Relaxed structures: Ni3Ga4 with Cu on 12 of 24 Ni sites and Zn on 16 of 32 Ga sites

The cell and atoms relaxed within their starting symmetry. The learned potential PET-MAD chose the sites of any additives.

The crystal (Cu12Ga16Ni12Zn16), relaxed in r2SCAN:
56
Lattice="9.8898 0.0022 -0.0196 -3.2946 9.3304 0.0134 -3.3136 -4.6603 8.0731" pbc="T T T"
Ni 7.444 -0.011 0.12
Ni 3.95 2.311 0.075
Ga 1.546 2.483 0.113
Ga 0.058 6.859 0.057
Ni -2.33 7.041 0.105
Cu 5.747 1.28 1.92
Zn 0.12 3.431 1.941
Ga 6.481 5.747 1.908
Zn 1.519 5.832 1.893
Zn 1.719 -0.994 2.019
Ga 3.18 1.093 1.998
Zn 5.052 3.629 1.956
Cu 3.99 5.914 2.043
Ni 5.766 8.06 1.962
Ga 6.555 -1.068 2.108
Ga -1.488 1.143 2.072
Cu -2.353 3.44 2.09
Ni 2.624 3.555 2.073
Cu -0.958 5.801 2.1
Cu 0.806 -2.217 3.94
Zn 5.074 -0.063 3.938
Ni 0.821 4.685 3.934
Zn 3.302 -2.307 4.008
Ga -0.175 0.063 3.987
Cu 4.116 2.207 3.961
Zn 1.593 2.336 3.977
Zn -1.656 -2.274 4.065
Zn 6.598 2.236 4.053
Ni -0.849 2.461 4.106
Ga 3.307 4.56 4.149
Cu 2.465 6.868 4.102
Cu 2.47 0.011 4.192
Ga -1.662 4.734 4.212
Zn 4.831 3.551 5.934
Ni 4.208 -1.117 5.96
Zn -1.757 1.03 6
Ni 0.726 1.088 5.981
Ga 0.205 3.516 6.029
Zn -3.213 5.79 5.954
Cu -2.502 -3.372 6.118
Ni -0.728 -1.239 6.086
Ga -3.252 -0.981 6.112
Ni 5.599 1.25 6.063
Cu -2.488 3.371 6.122
Ga 1.376 5.79 6.074
Ga 1.722 -1.265 6.204
Ga 3.212 1.199 6.236
Zn 1.698 -4.54 7.928
Zn 1.744 2.295 7.945
Cu -4.111 4.66 7.943
Ni 5.688 -2.432 7.957
Zn 3.214 -2.244 7.974
Ga -0.007 0.011 8.049
Cu -0.744 2.422 8.023
Zn 4.929 -0.054 8.054
Ga 3.262 4.602 8.061
